Relaxed structures from a DFT study of interstitial H in amorphous Ga-Zn oxide (Ga:Zn = 1:2)

They can include metastable forms and reference structures, such as a clean host or a free molecule. Learned potentials proposed many of the starting structures, and made any amorphous part.

A periodic cell (Ga24HO84Zn48, charge +1), relaxed in r2SCAN:
157
Lattice="12.5606 0 0 0 12.5606 0 0 0 12.5606" pbc="T T T"
Zn 10.932 9.1 0.036
Zn 5.346 0.249 0.232
Zn 3.856 10.188 0.247
O 4.525 5.761 0.251
Zn 7.945 7.391 0.361
O 1.98 10.752 0.445
O 12.182 3.769 0.613
Ga 6.032 4.836 0.714
Ga 8.217 11.666 0.967
O 0.314 0.494 1.119
O 9.561 8.149 1.054
O 6.96 0.43 1.186
O 3.809 0.772 1.24
Zn 1.021 9.282 1.3
Ga 3.544 2.536 1.406
O 3.79 7.924 1.527
Ga 11.415 11.887 1.454
Zn 2.927 6.14 1.564
O 11.694 10.038 1.565
O 5.226 3.441 1.694
O 6.915 6.138 1.708
Zn 2.207 12.284 1.654
O 7.358 10.244 1.762
Zn 0.307 2.274 1.888
O 9.666 12.257 1.937
Zn 5.673 7.706 2.04
O 4.211 10.598 2.115
H 5.934 2.996 2.231
Zn 11.314 4.529 2.228
O 2.145 2.84 2.549
Zn 10.38 7.281 2.478
Ga 5.873 10.491 2.802
O 11.262 2.675 2.876
Zn 6.707 0.785 3.045
Zn 3.119 9.171 3.031
O 1.217 8.65 3.089
Zn 8.284 9.271 3.124
O 9.422 4.724 3.176
O 11.749 6.195 3.176
O 7.19 2.591 3.297
O 2.482 5.553 3.304
Zn 9.219 2.788 3.367
Zn 7.894 5.925 3.428
Zn 12.027 9.701 3.45
O 6.096 8.798 3.607
O 11.821 11.74 3.562
O 2.238 12.285 3.603
O 8.893 7.6 3.776
Zn 0.996 6.822 3.879
Ga 2.772 3.849 4.026
O 5.969 11.898 4.037
Zn 9.883 12.121 4.012
O 8.676 10.679 4.437
Zn 3.884 11.782 4.459
O 4.453 3.041 4.563
Ga 0.737 12.179 4.597
O 9.639 1.408 4.737
Zn 11.554 2.317 4.728
Ga 6.271 3.432 4.674
Zn 10.449 5.517 4.714
O 6.67 5.213 4.758
O 3.529 9.835 4.819
O 11.268 9.032 5.008
Zn 5.078 8.779 5.344
O 0.252 1.125 5.542
O 1.724 3.569 5.472
Zn 9.445 8.505 5.502
O 11.338 4.024 5.594
Zn 7.227 11.152 5.597
O 4.417 7.014 5.698
O 0.954 6.761 5.814
O 0.967 10.84 5.933
Zn 0.512 4.902 6.062
Zn 4.722 1.82 6.217
O 6.761 2.468 6.239
Ga 5.837 6.055 6.191
O 9.978 6.682 6.182
O 4.287 12.514 6.216
Zn 8.606 1.585 6.333
Zn 2.393 9.684 6.391
Ga 11.93 10.034 6.365
Zn 1.749 2.004 6.626
O 5.871 10.089 6.645
O 10.926 11.585 6.635
Zn 2.711 6.875 6.652
O 8.73 9.503 7.028
O 7.081 7.076 7.13
O 8.12 12.382 7.082
Zn 11.678 0.712 7.201
O 8.669 4.379 7.156
O 5.404 4.599 7.298
Zn 10.595 3.931 7.393
O 3.434 2.349 7.534
Ga 8.689 6.211 7.529
Zn 11.496 7.035 7.456
Ga 9.403 11.108 7.543
Ga 4.841 11.399 7.537
O 2.981 8.532 7.698
Ga 7.036 3.781 7.832
O 11.871 8.919 7.826
O 10.25 2.007 7.859
O 12.162 5.163 7.902
O 2.569 5.312 7.939
Zn 7.074 9.025 7.885
O 0.783 1.056 8.125
Ga 3.832 4.01 8.151
Zn 7.428 0.586 8.836
O 9.912 6.733 8.781
O 3.508 11.48 8.929
O 6.074 11.819 8.892
Ga 1.057 5.36 9.023
O 7.037 2.452 9.072
Zn 1.667 12.13 9.127
O 7.223 5.268 9.212
O 10.18 10.996 9.242
Zn 3.024 7.982 9.502
Ga 11.578 9.735 9.451
Zn 0.656 2.246 9.611
Zn 6.217 6.866 9.571
Ga 9.955 2.054 9.739
O 6.684 8.699 9.692
O 1.246 7.024 9.794
O 0.571 10.646 9.849
O 4.141 3.637 9.951
O 8.862 0.674 10.196
Ga 4.785 11.978 10.192
O 1.041 3.999 10.274
O 4.405 6.707 10.309
O 9.606 3.744 10.431
Zn 5.863 2.791 10.55
Ga 10.162 6.955 10.552
O 1.685 0.839 10.713
O 11.567 1.989 10.668
Ga 8.107 4.742 10.734
O 10.678 8.73 10.719
Zn 3.167 2.028 10.88
Ga 9.656 11.714 10.876
O 4.915 1.103 10.997
Zn 3.612 5.035 11.191
O 11.553 5.961 11.297
O 3.284 8.871 11.334
Zn 6.762 9.742 11.308
Zn 1.522 9.869 11.28
Zn 11.318 3.972 11.405
O 8.653 6.353 11.449
Ga 0.604 6.861 11.52
Zn 0.012 0.486 11.673
O 5.244 11.066 11.726
O 6.802 3.994 11.837
O 8.321 10.896 11.836
Ga 4.465 7.567 12.047
O 11.106 11.785 12.013
O 0.364 8.499 12.242
Zn 1.282 4.091 12.335
O 3.017 3.277 12.376
O 1.936 5.931 12.401
O 6.16 8.233 12.555

A periodic cell (Ga24HO84Zn48, charge +1), relaxed in HSE06:
157
Lattice="12.5606 0 0 0 12.5606 0 0 0 12.5606" pbc="T T T"
Zn 10.935 9.07 0.038
Zn 5.343 0.248 0.223
O 4.53 5.764 0.241
Zn 3.849 10.18 0.237
Zn 7.947 7.373 0.354
O 1.977 10.749 0.447
O 12.192 3.769 0.614
Ga 6.026 4.835 0.717
O 9.579 8.098 1.027
Ga 8.217 11.656 0.969
O 0.306 0.489 1.124
O 6.961 0.418 1.178
O 3.811 0.78 1.234
Zn 1.004 9.284 1.29
Ga 3.541 2.539 1.409
Ga 11.412 11.876 1.439
O 3.794 7.927 1.512
Zn 2.937 6.143 1.552
O 11.686 10.033 1.565
O 5.221 3.447 1.701
O 6.907 6.137 1.705
Zn 2.215 12.282 1.659
O 7.361 10.245 1.775
Zn 0.3 2.271 1.888
O 9.669 12.255 1.923
Zn 5.676 7.721 2.021
O 4.213 10.598 2.102
H 5.927 3.012 2.243
Zn 11.32 4.533 2.226
Zn 10.353 7.275 2.496
O 2.149 2.832 2.553
Ga 5.866 10.505 2.794
O 11.26 2.686 2.877
Zn 6.692 0.796 3.022
Zn 3.124 9.178 3.023
O 1.225 8.653 3.077
O 9.419 4.738 3.174
O 11.747 6.197 3.171
Zn 8.246 9.293 3.186
O 7.177 2.599 3.296
O 2.489 5.542 3.287
Zn 9.213 2.8 3.355
Zn 7.883 5.926 3.426
Zn 12.061 9.715 3.459
O 6.087 8.813 3.598
O 11.825 11.74 3.56
O 2.232 12.282 3.612
O 8.876 7.61 3.784
Zn 1.003 6.816 3.862
Ga 2.771 3.847 4.022
O 5.956 11.909 4.022
Zn 9.888 12.134 3.992
O 8.658 10.723 4.446
Zn 3.879 11.783 4.471
O 4.453 3.051 4.563
Ga 0.731 12.183 4.6
O 9.632 1.423 4.729
Zn 11.549 2.324 4.727
Ga 6.267 3.436 4.677
Zn 10.464 5.514 4.712
O 6.673 5.21 4.766
O 3.531 9.835 4.816
O 11.26 9.053 5.003
Zn 5.077 8.786 5.343
O 0.243 1.123 5.54
O 1.724 3.567 5.464
Zn 9.462 8.49 5.517
O 11.345 4.028 5.598
Zn 7.211 11.178 5.605
O 4.44 7.017 5.709
O 0.982 6.753 5.792
O 0.955 10.829 5.918
Zn 0.523 4.905 6.066
Zn 4.729 1.828 6.22
O 6.762 2.474 6.234
Ga 5.846 6.048 6.198
O 9.982 6.672 6.189
O 4.308 12.518 6.22
Zn 8.593 1.58 6.318
Zn 2.381 9.67 6.372
Ga 11.922 10.036 6.368
Zn 1.748 2.011 6.627
Zn 2.727 6.866 6.652
O 5.868 10.098 6.651
O 10.935 11.583 6.667
O 8.731 9.509 7.023
O 7.088 7.063 7.14
O 8.129 12.387 7.092
Zn 11.685 0.717 7.209
O 8.669 4.378 7.172
O 5.411 4.596 7.303
Zn 10.599 3.93 7.39
O 3.439 2.36 7.526
Ga 8.694 6.206 7.527
Zn 11.487 7.031 7.482
Ga 9.403 11.106 7.546
Ga 4.845 11.408 7.543
O 2.97 8.529 7.69
Ga 7.038 3.784 7.843
O 11.862 8.921 7.826
O 10.268 2.017 7.88
O 12.176 5.167 7.904
O 2.579 5.306 7.941
Zn 7.078 9.023 7.877
O 0.791 1.063 8.125
Ga 3.839 4.008 8.155
Zn 7.435 0.585 8.848
O 9.907 6.715 8.787
O 3.514 11.491 8.926
O 6.072 11.827 8.895
Ga 1.068 5.356 9.02
O 7.034 2.449 9.068
Zn 1.664 12.133 9.137
O 7.211 5.252 9.229
O 10.164 10.977 9.25
Ga 11.574 9.735 9.45
Zn 3.024 7.974 9.494
Zn 0.65 2.241 9.62
Zn 6.223 6.867 9.574
Ga 9.959 2.054 9.749
O 6.696 8.698 9.686
O 1.248 7.014 9.793
O 0.569 10.637 9.846
O 4.146 3.638 9.952
O 8.877 0.669 10.196
Ga 4.785 11.983 10.189
O 1.073 3.997 10.261
O 4.41 6.71 10.309
Zn 5.863 2.792 10.547
O 9.589 3.725 10.461
Ga 10.162 6.946 10.554
O 1.682 0.845 10.716
O 11.567 2.001 10.678
Ga 8.099 4.732 10.742
O 10.69 8.714 10.711
Zn 3.171 2.028 10.896
Ga 9.655 11.708 10.879
O 4.914 1.101 10.993
Zn 3.614 5.038 11.186
O 11.555 5.952 11.29
O 3.282 8.866 11.329
Zn 6.757 9.745 11.299
Zn 1.514 9.861 11.285
Zn 11.29 3.967 11.433
O 8.651 6.343 11.437
Ga 0.604 6.852 11.513
Zn 0.007 0.501 11.684
O 5.234 11.066 11.717
O 8.321 10.899 11.839
O 6.801 3.989 11.85
Ga 4.466 7.567 12.039
O 11.103 11.79 12.008
O 0.363 8.484 12.239
Zn 1.281 4.097 12.312
O 3.016 3.277 12.385
O 1.933 5.931 12.395
O 6.161 8.229 12.545

A periodic cell (Ga24HO84Zn48, charge -1), relaxed in r2SCAN:
157
Lattice="12.5606 0 0 0 12.5606 0 0 0 12.5606" pbc="T T T"
Zn 10.989 9.056 0.02
O 4.544 5.707 0.19
Zn 5.264 0.183 0.275
Zn 7.945 7.383 0.348
Zn 3.79 9.99 0.276
O 1.948 10.757 0.35
O 12.206 3.807 0.64
Ga 6.005 4.802 0.794
O 9.626 8.05 0.958
Ga 8.155 11.581 0.965
O 6.967 0.42 1.055
O 0.271 0.49 1.122
O 3.811 7.946 1.209
O 3.816 0.829 1.329
Zn 1.098 9.266 1.295
Ga 11.388 11.843 1.447
Ga 3.593 2.617 1.487
Zn 2.981 6.179 1.511
O 11.736 10.004 1.54
Zn 2.201 12.309 1.54
O 6.874 6.201 1.699
Zn 0.253 2.277 1.873
O 7.258 10.248 1.857
O 9.624 12.169 1.909
O 5.144 3.633 1.978
Zn 5.615 7.829 1.98
O 4.065 10.54 2.095
Zn 11.335 4.609 2.236
O 2.085 2.809 2.542
Zn 10.314 7.357 2.529
Ga 5.7 10.567 2.806
Zn 6.642 0.897 2.86
O 11.233 2.754 2.879
O 1.228 8.737 3.137
O 9.419 4.83 3.177
O 2.441 5.561 3.227
O 11.744 6.281 3.18
O 7.303 2.55 3.397
Zn 9.222 2.88 3.426
Zn 7.873 6.017 3.41
Zn 11.964 9.681 3.422
Zn 2.725 9.948 3.41
O 2.08 11.879 3.449
Zn 8.027 9.426 3.469
O 11.711 11.717 3.547
O 5.963 8.866 3.63
Ga 5.889 3.643 3.798
O 8.811 7.718 3.792
O 5.713 12.097 3.837
Zn 1.026 6.866 3.857
Ga 2.658 3.856 4.005
Zn 9.798 12.156 3.988
O 6.495 5.229 4.519
O 4.333 3.091 4.556
O 8.382 10.982 4.556
Ga 0.664 12.138 4.557
O 9.682 1.43 4.746
Zn 11.564 2.325 4.723
Zn 10.483 5.516 4.72
Zn 3.89 12.161 4.793
O 11.166 9.047 4.969
O 3.614 10.176 5.124
Zn 5.006 8.822 5.404
H 2.845 0.679 5.489
O 0.2 1.075 5.484
O 1.667 3.52 5.468
O 11.345 4.024 5.588
Zn 9.428 8.378 5.579
Zn 6.894 11.563 5.628
O 4.432 7.02 5.712
O 0.98 6.732 5.781
O 0.9 10.78 5.888
Zn 8.421 1.546 6.127
Zn 0.522 4.883 6.082
Ga 5.843 5.973 6.1
Zn 4.977 1.952 6.246
O 10.015 6.616 6.217
Ga 11.863 9.998 6.346
O 6.83 2.506 6.366
O 5.248 12.551 6.352
Zn 1.953 1.818 6.454
Zn 2.721 6.856 6.63
Zn 2.358 9.802 6.572
O 5.944 9.983 6.728
O 10.928 11.571 6.662
O 7.164 6.989 6.97
O 8.866 9.422 7.088
Zn 11.738 0.69 7.198
O 8.749 4.317 7.218
O 8.146 12.443 7.19
Zn 10.648 3.856 7.402
O 5.449 4.643 7.354
O 3.563 2.331 7.488
Zn 11.5 6.994 7.519
Ga 9.368 11.111 7.515
Ga 8.702 6.124 7.586
O 2.956 8.498 7.692
Ga 5.075 11.322 7.687
Ga 7.075 3.707 7.811
Zn 7.173 8.899 7.823
O 11.902 8.881 7.804
O 12.189 5.143 7.914
O 2.595 5.28 7.922
O 10.493 2.009 8.012
O 0.899 1.018 8.064
Ga 3.873 3.985 8.137
O 9.922 6.729 8.806
Zn 7.448 0.623 8.906
O 3.597 11.503 8.882
Ga 1.095 5.298 9.019
O 6.22 11.702 9.133
Zn 1.711 12.106 9.102
O 7.083 2.487 9.195
O 7.306 5.275 9.204
O 10.157 10.961 9.24
Ga 11.565 9.722 9.411
Zn 3.02 7.92 9.469
Zn 0.654 2.182 9.56
Zn 6.226 6.808 9.572
O 6.718 8.629 9.634
Ga 10.027 2.018 9.814
O 1.24 6.974 9.769
O 0.583 10.62 9.779
O 4.137 3.595 9.951
O 8.909 0.661 10.271
O 1.1 3.928 10.254
O 4.41 6.651 10.26
Ga 4.79 11.939 10.267
O 9.614 3.688 10.526
Zn 5.843 2.76 10.611
Ga 10.16 6.922 10.583
O 1.704 0.776 10.706
O 10.734 8.69 10.703
O 11.641 1.982 10.755
Ga 8.095 4.678 10.762
Zn 3.146 2.012 10.886
Ga 9.648 11.657 10.888
O 4.881 1.071 11.036
Zn 3.617 4.991 11.182
O 3.289 8.862 11.192
Zn 6.74 9.725 11.221
Zn 1.531 9.83 11.212
O 11.57 5.93 11.294
Zn 11.318 3.957 11.457
O 8.664 6.292 11.467
Ga 0.621 6.827 11.502
Zn 0.029 0.434 11.675
O 8.315 10.812 11.839
O 5.177 10.998 11.799
O 6.785 3.967 11.898
Ga 4.49 7.53 11.976
O 11.12 11.723 12.004
O 0.422 8.458 12.249
Zn 1.305 4.046 12.324
O 3.04 3.234 12.404
O 1.949 5.884 12.363
O 6.2 8.22 12.463

A periodic cell (Ga24HO84Zn48, charge -1), relaxed in HSE06:
157
Lattice="12.5606 0 0 0 12.5606 0 0 0 12.5606" pbc="T T T"
Zn 10.984 9.03 0.029
O 4.549 5.709 0.185
Zn 5.263 0.186 0.261
Zn 7.944 7.361 0.343
Zn 3.788 9.991 0.27
O 1.948 10.752 0.356
O 12.213 3.81 0.643
Ga 5.999 4.8 0.793
O 6.964 0.421 1.045
O 9.627 8.02 0.959
Ga 8.154 11.588 0.962
O 0.263 0.487 1.129
O 3.816 7.943 1.201
O 3.816 0.836 1.317
Zn 1.074 9.273 1.29
Ga 11.384 11.836 1.441
Ga 3.587 2.619 1.485
Zn 2.984 6.176 1.499
O 11.721 10.002 1.546
Zn 2.204 12.308 1.544
O 6.868 6.194 1.698
Zn 0.245 2.276 1.874
O 7.256 10.26 1.853
O 9.625 12.172 1.899
O 5.136 3.636 1.974
Zn 5.614 7.833 1.97
O 4.072 10.539 2.088
Zn 11.336 4.608 2.238
O 2.084 2.808 2.54
Zn 10.291 7.343 2.546
Zn 6.632 0.904 2.843
Ga 5.702 10.575 2.8
O 11.228 2.76 2.878
O 1.234 8.741 3.128
O 9.415 4.841 3.182
O 2.446 5.552 3.215
O 11.742 6.277 3.178
O 7.287 2.557 3.389
Zn 9.21 2.887 3.411
Zn 7.862 6.017 3.414
Zn 12.001 9.704 3.438
Zn 2.732 9.953 3.404
Zn 8.022 9.433 3.46
O 11.717 11.722 3.549
O 2.073 11.876 3.451
O 5.961 8.877 3.619
Ga 5.879 3.65 3.791
Zn 1.031 6.862 3.845
O 8.799 7.723 3.8
O 5.718 12.099 3.827
Ga 2.656 3.853 3.999
Zn 9.799 12.163 3.974
O 4.33 3.092 4.542
O 6.485 5.227 4.521
O 8.382 10.987 4.545
Ga 0.666 12.143 4.564
O 9.666 1.438 4.734
Zn 11.548 2.325 4.723
Zn 10.492 5.512 4.724
Zn 3.897 12.153 4.788
O 11.166 9.064 4.97
O 3.613 10.17 5.121
Zn 5.01 8.824 5.396
H 2.841 0.679 5.477
O 0.19 1.076 5.483
O 1.671 3.52 5.462
O 11.349 4.024 5.594
Zn 9.442 8.379 5.582
Zn 6.897 11.545 5.631
O 4.447 7.022 5.72
O 1.001 6.719 5.763
O 0.893 10.771 5.879
Zn 8.412 1.538 6.121
Zn 0.529 4.88 6.086
Ga 5.846 5.968 6.106
Zn 4.981 1.955 6.244
O 10.011 6.615 6.221
O 5.25 12.55 6.343
O 6.833 2.509 6.377
Ga 11.859 10 6.352
Zn 1.957 1.826 6.458
Zn 2.731 6.85 6.631
Zn 2.356 9.793 6.559
O 5.936 9.989 6.732
O 10.939 11.568 6.695
O 7.163 6.979 6.983
O 8.858 9.436 7.08
Zn 11.752 0.694 7.206
O 8.75 4.32 7.236
O 8.159 12.441 7.192
Zn 10.652 3.862 7.404
O 5.456 4.641 7.358
O 3.573 2.341 7.484
Zn 11.488 6.994 7.533
Ga 9.374 11.11 7.526
Ga 8.702 6.123 7.585
O 2.94 8.493 7.691
Ga 5.079 11.337 7.684
Ga 7.079 3.707 7.819
Zn 7.171 8.902 7.819
O 11.891 8.884 7.808
O 12.2 5.15 7.915
O 2.603 5.275 7.927
O 10.526 2.023 8.039
O 0.911 1.02 8.068
Ga 3.882 3.986 8.141
O 9.916 6.718 8.81
Zn 7.46 0.623 8.908
O 3.604 11.511 8.876
Ga 1.104 5.298 9.017
O 6.216 11.717 9.125
Zn 1.711 12.109 9.115
O 7.087 2.486 9.196
O 7.298 5.266 9.218
O 10.149 10.944 9.252
Ga 11.565 9.72 9.416
Zn 3.021 7.915 9.468
Zn 0.645 2.179 9.568
Zn 6.23 6.811 9.573
O 6.73 8.629 9.632
Ga 10.035 2.022 9.828
O 1.243 6.965 9.774
O 0.584 10.611 9.781
O 4.144 3.598 9.952
O 1.121 3.927 10.242
O 8.927 0.656 10.263
O 4.416 6.657 10.264
Ga 4.792 11.943 10.258
Zn 5.845 2.76 10.607
O 9.599 3.674 10.555
Ga 10.161 6.917 10.582
O 1.698 0.785 10.71
O 10.741 8.678 10.703
O 11.641 1.995 10.77
Ga 8.089 4.672 10.768
Zn 3.149 2.015 10.897
Ga 9.65 11.654 10.891
O 4.878 1.069 11.027
Zn 3.621 4.994 11.178
O 3.287 8.858 11.191
Zn 6.74 9.724 11.222
Zn 1.525 9.82 11.222
O 11.571 5.927 11.29
Zn 11.291 3.959 11.486
O 8.669 6.281 11.461
Ga 0.62 6.821 11.499
Zn 0.023 0.45 11.688
O 8.316 10.822 11.84
O 5.17 11.002 11.785
O 6.784 3.965 11.907
Ga 4.489 7.532 11.974
O 11.116 11.732 12.005
Zn 1.302 4.052 12.301
O 0.415 8.445 12.251
O 3.036 3.237 12.408
O 1.945 5.885 12.359
O 6.201 8.215 12.459

A periodic cell (Ga24HO84Zn48, charge -1), relaxed in r2SCAN:
157
Lattice="12.5606 0 0 0 12.5606 0 0 0 12.5606" pbc="T T T"
O 4.585 5.936 0.044
O 3.236 3.232 0.19
Zn 5.206 0.051 0.265
Zn 7.98 7.452 0.254
Zn 3.895 9.939 0.285
O 2.005 10.566 0.438
O 3.421 0.643 0.772
O 12.315 3.777 0.768
Ga 6.026 4.974 0.75
Zn 1.636 4.134 1.043
O 9.566 8.219 0.99
Ga 8.132 11.729 0.978
O 0.247 0.331 1.1
O 6.806 0.408 1.19
Zn 1.026 9.151 1.321
Ga 11.349 11.76 1.436
Zn 3.153 6.345 1.476
O 6.977 6.347 1.646
O 11.701 9.944 1.605
Zn 2.125 12.096 1.649
O 7.338 10.257 1.749
Zn 0.044 2.078 1.799
Ga 3.832 2.209 1.771
O 3.827 8.079 1.77
Zn 5.737 7.883 1.947
O 9.639 12.249 1.901
O 5.206 4.128 2.138
O 4.258 10.73 2.061
Zn 11.21 4.503 2.234
Zn 10.383 7.349 2.397
O 2.072 2.695 2.542
Zn 5.993 1.115 2.824
Ga 5.892 10.614 2.831
O 11.133 2.631 2.888
O 2.2 5.428 2.926
O 11.674 6.211 3.138
O 1.232 8.699 3.148
Zn 3.134 9.303 3.119
Zn 8.256 9.316 3.142
O 9.355 4.724 3.157
Zn 9.128 2.766 3.392
Zn 7.909 6.048 3.365
Zn 12.058 9.706 3.503
O 6.136 8.901 3.62
O 11.805 11.732 3.569
O 2.231 12.248 3.59
O 7.207 2.449 3.658
Zn 0.927 6.832 3.743
Ga 5.994 3.819 3.768
O 8.945 7.66 3.758
Ga 2.496 3.883 3.919
H 4.303 2.355 4.029
Zn 9.862 12.133 3.978
O 5.938 11.996 4.064
O 8.678 10.703 4.445
Zn 3.914 11.889 4.492
O 4.316 3.194 4.572
O 6.639 5.288 4.643
Ga 0.722 12.207 4.596
Zn 10.366 5.525 4.706
O 9.669 1.369 4.767
Zn 11.519 2.311 4.75
O 3.595 9.93 4.87
O 11.289 9.033 5.052
Zn 5.12 8.795 5.334
O 0.277 1.158 5.544
O 1.654 3.593 5.46
O 11.315 4.051 5.546
Zn 9.465 8.496 5.508
Zn 7.203 11.256 5.542
O 1.071 6.726 5.638
O 4.484 7.014 5.677
Zn 8.218 1.533 5.899
O 0.964 10.858 5.911
Zn 0.457 4.962 6.033
Ga 5.883 6.004 6.178
O 9.941 6.67 6.202
O 4.236 0.041 6.274
Zn 2.394 9.729 6.37
Ga 11.942 10.052 6.397
Zn 4.914 1.832 6.548
Zn 2.75 6.864 6.573
O 5.907 10.131 6.64
Zn 1.814 2.034 6.653
O 6.731 2.275 6.705
O 10.993 11.616 6.703
O 8.825 9.51 7.026
O 8.132 12.39 7.045
O 8.704 4.316 7.116
O 7.102 7.05 7.162
Zn 11.761 0.743 7.263
Zn 10.628 3.892 7.376
O 5.484 4.633 7.372
O 3.461 2.5 7.543
Zn 11.436 7.062 7.495
Ga 9.419 11.158 7.525
Ga 4.875 11.435 7.526
Ga 8.706 6.121 7.607
O 2.919 8.518 7.622
O 12.174 5.239 7.844
O 11.933 8.907 7.834
Zn 7.155 9.104 7.84
Ga 7.104 3.732 7.921
O 2.565 5.345 7.884
O 0.931 0.993 8.131
O 10.619 2.102 8.078
Ga 3.886 4.134 8.257
Zn 7.47 0.783 8.764
O 9.951 6.727 8.808
O 3.554 11.396 8.91
O 6.078 12.005 8.853
Ga 1.065 5.315 8.986
Zn 1.723 12.036 9.118
O 7.461 5.29 9.191
O 10.159 10.923 9.242
Zn 6.385 6.885 9.264
O 7.141 2.6 9.374
Zn 3.01 7.891 9.387
Ga 11.578 9.697 9.46
O 6.831 8.743 9.643
Zn 0.791 2.157 9.67
Ga 10.119 2.081 9.873
O 4.583 6.789 9.883
O 1.303 6.936 9.851
O 0.59 10.577 9.884
O 4.173 3.829 10.031
O 8.971 0.682 10.118
O 0.975 3.966 10.217
Ga 4.788 12.036 10.167
O 9.754 3.732 10.601
Ga 10.213 6.855 10.591
O 1.673 0.666 10.744
Zn 5.722 2.832 10.665
O 10.722 8.648 10.706
O 11.7 1.887 10.837
Ga 8.163 4.627 10.789
Ga 9.627 11.695 10.844
O 4.854 1.105 11.035
Zn 6.779 9.824 11.218
O 3.317 8.696 11.32
Zn 1.566 9.711 11.264
Zn 11.731 3.913 11.417
Zn 3.342 4.771 11.428
O 11.597 5.901 11.367
O 8.698 6.288 11.472
Zn 0.003 0.258 11.634
Zn 3.013 1.645 11.634
Ga 0.669 6.711 11.573
Ga 4.743 7.5 11.564
O 5.166 10.988 11.647
O 8.248 10.999 11.822
O 6.793 4.038 11.925
O 11.077 11.57 11.996
O 0.403 8.369 12.267
O 6.181 8.308 12.44
O 1.948 5.774 12.513
Zn 10.983 9.107 12.545

A periodic cell (Ga24HO84Zn48, charge -1), relaxed in HSE06:
157
Lattice="12.5606 0 0 0 12.5606 0 0 0 12.5606" pbc="T T T"
O 4.6 5.935 0.023
Zn 5.203 0.054 0.249
O 3.211 3.218 0.204
Zn 7.989 7.451 0.243
Zn 3.885 9.953 0.267
O 1.995 10.557 0.441
Ga 6.042 4.993 0.749
O 3.411 0.624 0.765
O 12.306 3.774 0.77
O 9.589 8.183 0.969
Ga 8.127 11.723 0.978
O 0.226 0.329 1.103
Zn 1.621 4.142 1.058
O 6.797 0.393 1.187
Zn 1.011 9.147 1.315
Ga 11.339 11.746 1.418
Zn 3.192 6.31 1.484
O 6.989 6.367 1.639
O 11.696 9.941 1.608
Zn 2.106 12.093 1.647
Zn 0.026 2.078 1.805
Ga 3.793 2.182 1.773
O 3.839 8.05 1.779
O 7.343 10.257 1.759
Zn 5.749 7.906 1.933
O 9.638 12.248 1.882
O 4.261 10.71 2.048
O 5.196 4.209 2.143
Zn 11.195 4.503 2.228
Zn 10.362 7.349 2.419
O 2.039 2.672 2.546
Zn 6.002 1.134 2.811
Ga 5.889 10.631 2.821
O 11.116 2.637 2.888
O 2.192 5.394 2.907
O 11.67 6.206 3.133
O 1.237 8.692 3.138
Zn 3.143 9.291 3.105
O 9.35 4.743 3.163
Zn 8.231 9.345 3.201
Zn 9.107 2.784 3.39
Zn 7.9 6.061 3.369
Zn 12.09 9.724 3.511
O 7.185 2.489 3.618
O 6.134 8.924 3.619
O 11.804 11.736 3.569
O 2.219 12.24 3.593
Zn 0.929 6.819 3.724
Ga 5.975 3.85 3.751
O 8.934 7.677 3.767
Ga 2.487 3.861 3.91
H 4.303 2.379 4.007
O 5.917 12.008 4.05
Zn 9.86 12.161 3.953
O 8.658 10.761 4.447
O 4.307 3.208 4.549
Zn 3.905 11.882 4.495
O 6.636 5.295 4.648
Ga 0.713 12.212 4.597
Zn 11.509 2.317 4.746
Zn 10.383 5.517 4.707
O 9.656 1.39 4.762
O 3.592 9.922 4.86
O 11.283 9.052 5.045
Zn 5.119 8.8 5.33
O 0.267 1.157 5.542
O 1.659 3.578 5.455
Zn 9.487 8.469 5.525
Zn 7.183 11.274 5.547
O 11.327 4.05 5.554
O 1.102 6.702 5.61
O 4.507 7.019 5.699
O 0.95 10.849 5.896
Zn 8.257 1.528 5.958
Zn 0.476 4.954 6.039
Ga 5.895 5.999 6.189
O 9.947 6.655 6.21
O 4.249 0.04 6.274
Zn 2.378 9.709 6.34
Ga 11.931 10.056 6.397
Zn 4.932 1.828 6.557
Zn 2.762 6.851 6.574
O 5.899 10.14 6.646
Zn 1.827 2.035 6.658
O 6.746 2.281 6.711
O 10.998 11.616 6.734
O 8.822 9.519 7.008
O 8.712 4.312 7.135
O 8.137 12.388 7.066
O 7.116 7.04 7.169
Zn 11.772 0.749 7.267
Zn 10.641 3.898 7.381
O 5.496 4.633 7.382
O 3.48 2.509 7.539
Zn 11.433 7.057 7.512
Ga 9.419 11.152 7.528
Ga 4.872 11.44 7.53
Ga 8.711 6.111 7.616
O 2.888 8.513 7.613
O 12.193 5.245 7.844
O 11.918 8.912 7.83
Zn 7.158 9.1 7.825
Ga 7.11 3.731 7.932
O 2.574 5.334 7.891
O 0.942 0.998 8.128
O 10.623 2.106 8.086
Ga 3.899 4.133 8.264
Zn 7.471 0.778 8.789
O 9.955 6.706 8.814
O 3.553 11.408 8.906
O 6.067 12.016 8.853
Ga 1.077 5.311 8.99
Zn 1.715 12.035 9.13
O 7.466 5.284 9.201
O 10.142 10.907 9.248
Zn 6.405 6.893 9.271
O 7.142 2.599 9.379
Zn 3.021 7.882 9.374
Ga 11.573 9.697 9.456
O 6.857 8.75 9.632
Zn 0.781 2.15 9.676
Ga 10.117 2.081 9.877
O 4.603 6.813 9.88
O 1.321 6.921 9.86
O 0.587 10.564 9.88
O 4.179 3.833 10.036
O 8.983 0.677 10.121
O 0.969 3.962 10.208
Ga 4.781 12.044 10.16
O 9.75 3.72 10.615
Ga 10.222 6.851 10.593
O 1.663 0.668 10.747
Zn 5.729 2.839 10.672
O 10.734 8.638 10.697
O 11.694 1.886 10.835
Ga 8.17 4.626 10.795
Ga 9.623 11.688 10.845
O 4.851 1.107 11.031
Zn 6.774 9.828 11.206
O 3.318 8.7 11.316
Zn 1.553 9.696 11.269
Zn 11.729 3.912 11.419
Zn 3.349 4.753 11.45
O 11.608 5.901 11.36
O 8.707 6.285 11.463
Zn 12.551 0.273 11.646
Zn 3.014 1.634 11.636
Ga 0.681 6.697 11.575
Ga 4.737 7.506 11.563
O 5.16 10.994 11.63
O 8.242 11.008 11.822
O 6.808 4.041 11.94
O 11.072 11.57 11.99
O 0.403 8.35 12.267
O 6.182 8.311 12.425
O 1.955 5.77 12.52
Zn 10.993 9.079 12.545
